Relaxed structures: amorphous As50Ge16Te34

A learned potential made each cell by melting and quenching, and DFT then relaxed it at 0 K.

A cell of the glass, with its volume free (As50Ge16Te34), relaxed in r2SCAN+rVV10:
100
Lattice="14.2869 0 0 0 14.2869 0 0 0 14.2869" pbc="T T T"
Te 2.542 2.14 0.037
As 11.923 7.781 0.213
Te 2.078 6.662 0.492
Te 7.855 13.365 0.522
Ge 1.575 10.288 0.618
Te 6.128 2.125 0.742
As 5.038 4.513 0.824
Ge 3.665 8.907 0.785
Ge 7.944 9.765 0.983
As 12.339 9.93 1.341
Te 1.861 12.822 1.367
As 5.421 12.871 1.476
As 11.771 4.507 1.742
As 7.19 5.441 1.71
As 13.027 0.51 1.917
As 1.511 3.652 1.946
As 0.156 9.026 2.246
As 7.79 3.162 2.578
Te 9.203 7.932 2.646
As 11.446 2.221 2.82
Te 6.031 10.802 3.126
Te 10.146 12.079 3.132
As 0.561 1.66 3.226
As 3.757 9.54 3.274
As 13.584 5.112 3.414
As 11.079 9.611 3.472
Ge 2.344 11.552 3.59
As 4.064 1.378 3.704
Te 3.467 3.934 3.677
Te 7.437 14.205 3.993
As 0.223 10.52 4.216
Te 5.818 6.99 4.432
As 13.173 2.945 4.552
As 6.534 3.714 4.633
Te 11.893 6.393 5.005
As 2.151 6.609 5.024
Te 9.067 4.506 5.135
As 2.162 0.886 5.194
As 5.853 1.43 5.434
Ge 8.338 7.148 5.394
As 3.251 12.967 5.436
Ge 10.751 12.749 5.562
Ge 1.299 8.863 5.745
Te 13.09 13.766 6.049
Te 9.184 0.51 6.119
As 0.767 4.999 6.29
As 4.18 6.659 6.517
As 3.173 9.863 7.024
As 10.314 10.795 6.988
As 4.12 4.167 7.113
Te 7.87 11.751 7.132
Te 13.415 8.906 7.241
Ge 13.035 5.993 7.47
Te 1.861 12.062 7.478
Te 6.572 9.377 7.821
Ge 7.774 6.412 7.89
Te 12.476 3.195 7.953
As 1.212 2.171 8.432
Te 7.92 3.55 8.45
As 2.026 4.56 8.37
As 12.749 13.745 8.633
Te 10.142 7.01 8.849
Te 3.653 1.056 8.921
As 10.554 0.549 9.033
As 2.622 8.419 8.951
As 11.528 11.537 9.031
Ge 5.498 4.382 9.166
As 5.538 12.644 9.415
As 0.358 9.275 9.519
Te 6.04 6.786 9.922
As 9.698 12.774 10.171
As 6.028 10.36 10.278
As 3.298 13.141 10.435
As 12.609 3.832 10.488
Ge 0.472 2.535 10.774
Te 13.945 7.106 10.831
Ge 10.75 2.239 10.901
As 8.697 3.708 11.001
Te 3.556 9.789 11.026
As 10.054 5.82 11.13
As 6.679 13.807 11.341
Te 4.821 3.017 11.391
As 10.83 9.809 11.516
Te 0.057 0.255 11.964
Ge 2.264 3.684 12.196
As 3.016 6.071 12.379
Ge 12.899 8.839 12.481
Te 10.921 12.265 12.493
As 4.463 14.016 12.509
Ge 8.421 6.992 12.61
Te 0.334 10.792 12.676
As 5.356 5.299 12.809
As 7.195 11.793 12.751
Te 10.506 1.273 13.342
As 9.859 8.758 13.561
As 4.801 11.783 13.577
Te 6.166 8.216 13.781
Ge 13.059 1.487 13.921
Te 13.333 4.113 13.935
Te 8.948 4.911 14.115

A cell of the glass, with its volume free (As50Ge16Te34), relaxed in r2SCAN+rVV10:
100
Lattice="14.4378 0 0 0 14.4378 0 0 0 14.4378" pbc="T T T"
As 2.858 3.716 0.003
As 4.713 8.652 0.117
As 3.018 10.462 0.661
As 10.69 10.66 0.755
As 0.017 1.925 1.02
Te 8.114 10.16 1.134
Te 13.66 12.725 1.139
Te 5.834 4.028 1.249
As 13.976 5.593 1.4
Ge 3.876 12.663 1.398
As 6.184 13.585 1.435
Te 11.814 8.444 1.631
Te 9.235 1.831 1.787
As 12.694 3.519 1.8
As 2.013 5.227 1.811
As 10.158 13.865 2.184
Te 7.786 6.302 2.403
As 5.342 7.026 3.136
Te 2.076 3.053 3.331
Ge 8.428 8.73 3.347
Te 5.429 0.706 3.494
As 8.299 12.858 3.557
Te 1.31 10.582 3.669
Ge 3.117 12.677 3.801
Te 12.185 14.215 3.819
As 12.818 3.425 4.281
Ge 9.056 2 4.359
As 6.191 9.017 4.412
Ge 10.646 9.491 4.421
As 11.641 5.564 4.703
Te 13.953 6.921 4.755
As 5.053 5.318 4.969
Te 1.409 14.264 4.982
As 7.475 0.188 5.073
Te 8.609 4.449 5.232
As 11.313 1.728 5.326
Ge 2.777 4.425 5.414
As 4.672 11.652 5.469
As 3.205 9.624 5.633
Te 9.267 11.521 5.582
As 0.228 11.989 5.689
As 7.044 7.763 6.356
Ge 0.735 5.362 6.452
Te 10.315 8.311 6.855
As 4.947 6.72 6.997
As 5.835 3.248 7.129
As 13.647 3.518 7.247
As 11.815 5.338 7.177
As 12.688 9.328 7.274
As 1.734 10.793 7.328
Te 3.262 2.828 7.427
Ge 10.558 13.243 7.446
As 9.766 3.914 7.595
As 3.695 12.279 7.724
Te 7.129 9.769 8.094
As 4.531 9.943 8.19
Te 7.036 1.225 8.305
Te 0.17 14.412 8.367
Te 1.298 6.728 8.596
Ge 11.999 11.319 8.611
As 5.935 5.122 8.681
As 8.373 5.71 8.792
Te 8.307 12.832 9.047
Ge 13.37 7.754 9.078
As 14.218 12.01 9.643
Te 14.143 3.736 9.887
Te 10.852 0.98 9.966
Ge 13.431 1.242 10.261
Te 11.363 6.835 10.531
Te 3.592 9.103 10.534
Ge 6.223 0.659 10.714
As 11.19 4.175 10.738
Te 10.659 10.409 10.702
Te 8.33 4.117 10.919
Te 0.104 9.216 10.919
As 4.853 13.029 11.039
Ge 10.073 13.017 10.975
Te 4.074 2.145 11.185
Te 7.699 7.998 11.447
As 13.055 12.684 11.728
As 14.414 0.207 12.278
Ge 5.535 9.269 12.266
Te 6.511 11.662 12.501
As 3.627 5.282 12.641
As 7.695 1.227 12.714
Ge 4.097 0.086 12.83
As 7.946 5.884 12.941
As 2.244 11.64 13.058
As 0.719 3.087 13.381
Te 11.464 4.025 13.369
As 13.858 5.169 13.399
As 13.62 8.947 13.412
Ge 14.237 11.334 13.425
Te 9.286 13.652 13.371
As 11.147 8.855 13.517
Te 2.512 7.493 13.658
As 5.68 5.892 13.957
As 12.858 0.487 14.219
As 5.803 1.032 14.308
As 2.272 13.815 14.303

A cell of the glass, with its volume free (As50Ge16Te34), relaxed in r2SCAN+rVV10:
100
Lattice="14.318 0 0 0 14.318 0 0 0 14.318" pbc="T T T"
Te 9.345 4.196 -0.001
As 2.93 0.524 0.444
As 13.572 0.842 0.387
Te 9.784 0.768 0.466
Te 2.925 6.882 0.737
Ge 4.014 11.438 0.801
Te 6.232 9.757 0.954
As 11.711 3.899 1.148
As 6.227 5.462 1.199
As 13.77 7.464 1.442
Te 9.556 8.312 1.372
As 4.829 13.775 1.685
Ge 8.556 5.88 1.786
Ge 5.178 7.587 1.846
Te 12.031 11.287 1.753
As 0.202 12.139 1.836
Te 1.15 1.534 2.099
As 11.223 1.785 2.414
Te 14.246 5.131 2.679
As 7.079 2.223 2.837
Ge 11.691 7.529 2.817
Ge 2.497 5.464 2.857
Te 0.993 9.915 3.024
Te 7.911 12.123 3.137
As 3.653 3.302 3.22
As 3.216 11.235 3.278
As 5.939 4.372 3.438
As 9.362 2.786 3.738
As 8.886 8.497 4.108
As 9.945 13.338 4.231
As 11.281 5.515 4.268
As 8.883 5.931 4.25
As 5.178 7.553 4.319
As 11.254 9.133 4.614
As 2.78 7.082 4.702
Te 2.535 13.371 4.677
As 13.087 13.976 4.692
Ge 4.635 9.9 4.768
As 6.637 1.305 5.132
As 0.242 2.867 5.219
As 9.097 1.006 5.46
Te 6.454 11.585 5.498
Ge 2.701 3.213 5.612
As 12.951 11.722 5.709
As 11.471 7.105 6.182
As 10.495 11.872 6.21
As 0.121 0.712 6.442
As 11.937 0.941 6.488
Te 7.025 3.456 6.638
Te 14.068 6.803 6.613
Te 3.148 5.531 6.78
Ge 4.169 13.399 6.854
Ge 13.546 4.258 7.024
Te 8.017 7.7 7.013
Te 3.473 9.671 7.14
Te 10.94 4.194 7.202
Te 3.491 1.677 7.589
As 2.144 11.886 7.627
Te 7.522 13.879 7.898
As 11.099 13.494 8.024
As 6.437 9.516 8.139
As 13.357 12.368 8.085
Te 12.89 9.885 8.829
Ge 7.093 2.057 8.939
As 9.918 7.946 8.89
As 0.225 3.916 9.293
As 6.996 5.701 9.556
Te 5.322 7.738 9.748
Te 9.674 2.423 9.752
As 8.821 9.972 9.926
Te 13.758 1.51 10.079
Te 12.501 5.237 10.245
Te 2.36 11.38 10.222
Ge 7.108 13.552 10.409
Te 3.434 4.592 10.574
As 9.048 6.461 10.734
Ge 0.27 9.931 10.807
As 5.19 0.69 10.945
As 1.765 0.736 11.045
Te 5.994 11.3 11.096
Te 1.6 7.719 11.256
Te 9.218 0.275 11.591
As 7.975 8.475 11.74
Te 5.937 4.877 11.842
Te 12.499 12.881 11.977
Ge 14.14 5.975 12.122
As 10.127 9.671 12.066
Ge 2.325 2.887 12.225
As 4.568 12.99 12.525
As 13.51 10.639 12.906
As 6.127 1.75 12.996
Ge 0.892 14.063 13.188
As 12.872 2.868 13.445
Te 8.895 11.539 13.444
As 0.681 4.166 13.615
Te 12.276 6.955 13.673
As 1.23 11.677 13.877
As 4.014 2.586 14.028
As 6.306 13.798 14.084
Ge 11.026 12.85 14.211

A cell of the glass, with its volume free (As50Ge16Te34), relaxed in r2SCAN+rVV10:
100
Lattice="14.3576 0 0 0 14.3576 0 0 0 14.3576" pbc="T T T"
Te 5.328 13.392 0.04
As 14.082 5.156 0.117
Ge 9.174 1.16 0.371
As 9.975 11.09 0.407
As 1.659 6.617 0.67
Te 3.463 2.806 0.762
Te 10.729 6.83 0.844
As 6.997 2.13 1.092
Te 1.932 11.451 1.242
As 0.05 0.538 1.301
As 4.413 9.421 1.341
Ge 6.674 10.46 1.341
As 0.144 8.417 1.388
As 8.239 4.283 1.548
Ge 10.14 9.105 1.904
As 13.948 12.477 1.902
Te 5.209 7.003 1.991
As 12.305 1.853 2.07
As 6.816 12.767 2.133
As 10.529 0.104 2.155
As 12.849 6.908 2.463
Te 1.479 2.327 2.668
Te 7.881 9.114 3.322
As 6.811 1.268 3.399
As 9.758 3.837 3.468
Ge 9.252 1.474 3.808
Te 11.902 9.072 3.786
Te 4.845 12.89 3.875
As 6.018 3.554 3.993
As 2.537 9.21 4.203
Ge 3.929 7.145 4.346
Te 0.701 12.419 4.299
Te 13.275 1.288 4.509
Te 9.24 11.465 4.503
As 4.776 10.347 4.559
Te 2.607 4.896 4.684
As 11.999 5.369 5.261
Te 8.085 4.364 5.392
As 10.046 0.401 5.865
Te 3.053 1.401 5.898
As 12.993 11.879 5.857
As 4.485 3.582 6.021
Te 5.961 7.203 6.016
Ge 12.581 3.16 6.235
As 14.139 6.157 6.355
Ge 1.671 9.466 6.531
As 7.683 0.019 6.636
As 13.577 9.555 6.627
Te 9.349 7.886 6.768
As 4.792 11.143 6.872
As 2.44 11.729 7.01
Te 8.173 11.751 6.996
As 10.716 5.737 7.373
As 10.673 2.162 7.495
As 0.252 3.947 7.487
As 13.854 13.509 7.597
As 4.429 0.171 7.744
Ge 4.873 8.818 7.787
As 12.711 6.821 8.341
Te 2.514 7.835 8.381
Te 11.62 0.021 8.771
Te 11.076 10.814 8.913
Te 8.008 0.778 9.087
Te 7.137 4.915 9.134
Ge 8.288 7.294 9.072
As 13.486 9.811 9.079
As 5.44 1.801 9.443
As 13.16 4.64 9.42
As 2.333 11.643 9.459
Te 3.186 3.867 9.624
As 14.262 12.072 9.604
Ge 2.852 14.05 9.556
Te 6.556 9.066 9.802
Te 0.807 1.254 9.935
As 4.854 5.731 10.25
Te 5.784 12.311 10.641
Te 10.288 7.242 10.81
As 0.515 5.582 10.967
Ge 9.84 9.906 11.092
As 4.581 0.199 11.227
Ge 8.725 4.487 11.554
Ge 13.585 14.316 11.824
As 1.057 9.254 11.995
Te 12.488 2.413 12.139
Te 6.633 2.805 12.225
Te 9.25 14.163 12.468
Ge 0.377 3.703 12.588
As 5.217 4.965 12.603
As 12.964 6.296 12.569
As 2.324 2.2 12.817
As 2.537 7.444 12.818
Ge 7.21 12.521 12.816
Te 7.396 6.429 12.908
Te 11.869 10.583 12.909
As 2.399 11.14 13.011
As 4.185 9.331 13.243
As 1.179 0.158 13.528
Ge 13.587 8.541 13.457
As 7.973 10.245 13.554
Te 10.236 3.539 14.272

A cell of the glass, with its volume free (As50Ge16Te34), relaxed in r2SCAN+rVV10:
100
Lattice="14.3606 0 0 0 14.3606 0 0 0 14.3606" pbc="T T T"
As 6.857 3.182 0.003
Te 2.847 4.308 0.167
Te 11.015 12.875 0.187
Ge 5.339 9.014 0.72
Te 3.521 14.13 0.745
Te 7.632 14.232 0.686
As 10.363 2.223 1.027
As 9.205 5.534 1.084
As 7.308 10.478 1.116
As 3.107 9.95 1.339
Te 4.859 3.098 1.737
As 0.643 4.486 1.69
As 8.372 3.336 2.004
As 9.834 0.026 2.115
Te 5.367 6.795 2.08
Ge 5.611 13.066 2.18
Te 14.216 2.043 2.52
As 14.113 11.55 2.53
Ge 7.899 6.757 2.796
Ge 11.783 3.048 2.887
Te 12.07 5.674 3.124
Te 8.523 9.277 3.098
As 0.338 9.232 3.309
Te 3.717 11.184 3.594
As 1.69 5.534 3.66
As 11.995 11.932 3.745
Te 5.047 0.583 4.039
As 1.023 13.071 4.075
Ge 7.793 0.879 4.406
Te 12.972 14.258 4.503
Te 3.133 3.68 4.763
As 12.834 8.701 4.858
Ge 13.979 5.396 4.976
Te 10.43 2.448 5.067
As 1.967 9.766 5.121
Ge 6.206 9.876 5.101
Te 7.83 5.729 5.244
Te 4.801 7.462 5.364
Te 7.961 12.585 5.36
Ge 12.96 10.953 5.796
As 10.35 4.985 5.864
As 1.56 2.037 6.11
As 0.918 11.762 6.158
As 0.021 7.423 6.297
Te 13.643 3.251 6.384
Ge 5.848 13.959 6.445
Te 7.127 2.031 6.759
Te 8.212 9.108 7.028
Te 4.738 10.898 7.441
Te 11.187 11.648 7.599
As 4.446 8.28 7.83
Te 2.48 5.461 8.055
As 12.834 7.587 8.221
Ge 7.398 11.478 8.204
Ge 2.092 2.879 8.381
Te 9.428 4.884 8.402
As 10.585 1.104 8.575
As 6.687 7.743 8.719
As 8.235 0.363 8.988
As 4.209 1.84 9.098
As 0.432 8.758 9.267
Te 3.357 13.741 9.305
As 13.373 5.578 9.608
As 12.771 12.136 9.634
As 0.093 2.318 9.718
As 10.912 3.175 9.876
Te 10.091 9.393 10.057
As 6.784 4.395 10.17
As 1.253 6.516 10.184
As 6.726 9.697 10.237
Ge 11.342 14.011 10.444
Ge 7.496 2.026 10.685
As 5.583 13.221 10.741
As 0.719 0.227 10.952
As 4.46 9.808 11.186
Te 9.039 13.237 11.271
Ge 13.536 9.035 11.386
Ge 4.011 2.119 11.504
As 11.804 10.779 11.492
Te 12.012 6.865 11.613
As 0.852 3.644 11.704
Te 4.636 4.626 11.803
As 8.607 5.109 11.763
As 9.508 2.752 11.864
As 8.288 8.597 11.875
As 12.927 0.632 12.167
As 5.954 0.81 12.245
Te 1.209 11.649 12.414
As 5.314 11.612 12.595
As 1.923 1.626 12.71
As 4.828 8.03 12.864
Te 13.02 3.428 13.092
Te 2.293 7.507 13.465
As 0.362 9.376 13.518
As 8.97 10.301 13.551
As 7.283 5.588 13.824
Te 13.414 6.129 13.97
Ge 3.286 11.825 14.022
As 13.35 13.839 14.234
Te 10.717 8.54 14.274

A cell of the glass, with its volume free (As50Ge16Te34), relaxed in r2SCAN+rVV10:
100
Lattice="14.3381 0 0 0 14.3381 0 0 0 14.3381" pbc="T T T"
As 12.708 10.55 0.001
Te 13.049 6.705 0.111
Te 5.077 8.787 0.23
Ge 9.364 12.024 0.527
As 7.019 14.04 0.486
Te 10.138 4.421 0.714
As 6.933 11.547 0.731
Ge 13.38 12.842 0.724
As 1.496 12.957 0.753
Te 6.002 3.162 1.124
As 6.537 6.849 1.128
As 0.887 7.633 1.273
Te 9.36 8.388 1.413
As 10.902 10.539 1.745
As 9.169 14.191 1.711
As 14.007 9.652 1.9
As 5.494 0.736 2.124
Te 0.958 3.963 2.364
As 1.626 11.036 2.357
Te 11.247 2.704 2.525
As 14.179 1.53 2.805
As 1.823 14.316 2.804
Te 4.983 6.258 3.137
Ge 6.973 11.506 3.177
Te 12.568 12.953 3.243
Te 12.515 6.574 3.573
Ge 10.053 7.51 3.824
Te 4.51 12.189 3.753
As 4.592 8.774 3.893
As 8.517 13.322 3.942
As 7.063 9.194 4.11
As 0.698 12.511 4.133
As 6.896 0.854 4.213
Te 3.442 2.723 4.336
Te 8.517 5.408 4.258
Ge 10.489 3.758 4.77
As 2.145 6.703 5.077
As 14.184 1.351 5.289
Te 10.304 9.471 5.622
Te 13.922 9.477 5.641
As 5.468 13.732 5.677
As 12.205 5.24 5.8
As 3.242 0.578 5.876
Ge 2.211 4.398 5.931
Ge 14.13 3.664 6.042
Te 9.612 1.816 6.236
As 3.902 8.055 6.161
Te 7.663 9.844 6.579
As 5.941 4.219 6.657
As 5.973 6.737 6.658
As 0.277 7.166 6.689
Te 11.696 12.511 6.708
Ge 12.038 0.927 6.994
Te 2.018 12.354 7.736
As 3.806 3.949 7.811
Te 9.453 5.55 8.027
Ge 0.283 10.402 7.997
Ge 3.668 1.468 8.177
As 0.263 14.237 8.444
Te 13.338 3.206 8.519
Te 4.656 10.533 8.696
Te 6.015 0.45 8.806
Ge 7.104 4.796 8.805
Te 1.415 8.195 8.86
Ge 12.602 11.491 8.969
As 5.802 6.848 9.133
Te 8.646 12.421 9.198
As 12.985 5.656 9.46
Te 10.809 0.506 9.638
As 3.763 5.601 9.66
As 1.846 1.192 9.848
Te 11.276 9.471 9.969
Ge 5.026 12.718 10.085
Ge 10.707 5.037 10.25
As 13.413 13.291 10.438
As 7.612 10.285 10.498
As 6.93 3.187 10.625
Ge 2.901 13.616 10.992
As 0.298 5.19 11.21
Te 3.633 9.554 11.22
As 4.609 3.938 11.26
Te 10.608 2.65 11.388
Te 1.159 11.729 11.54
As 8.243 13.592 11.516
As 9.613 10.044 11.944
As 6.429 11.901 11.957
As 14.074 7.422 12.083
Te 9.502 6.457 12.151
As 5.85 8.054 12.184
As 14.249 1.473 12.26
Ge 7.601 4.656 12.47
As 10.16 12.386 12.538
Te 3.953 0.652 12.969
As 5.38 5.653 13.006
As 13.668 3.817 13.071
Te 2.139 7.692 13.258
Te 12.339 0.619 13.933
As 1.657 1.428 14.037
As 8.266 2.859 14.091
As 1.587 3.927 14.181
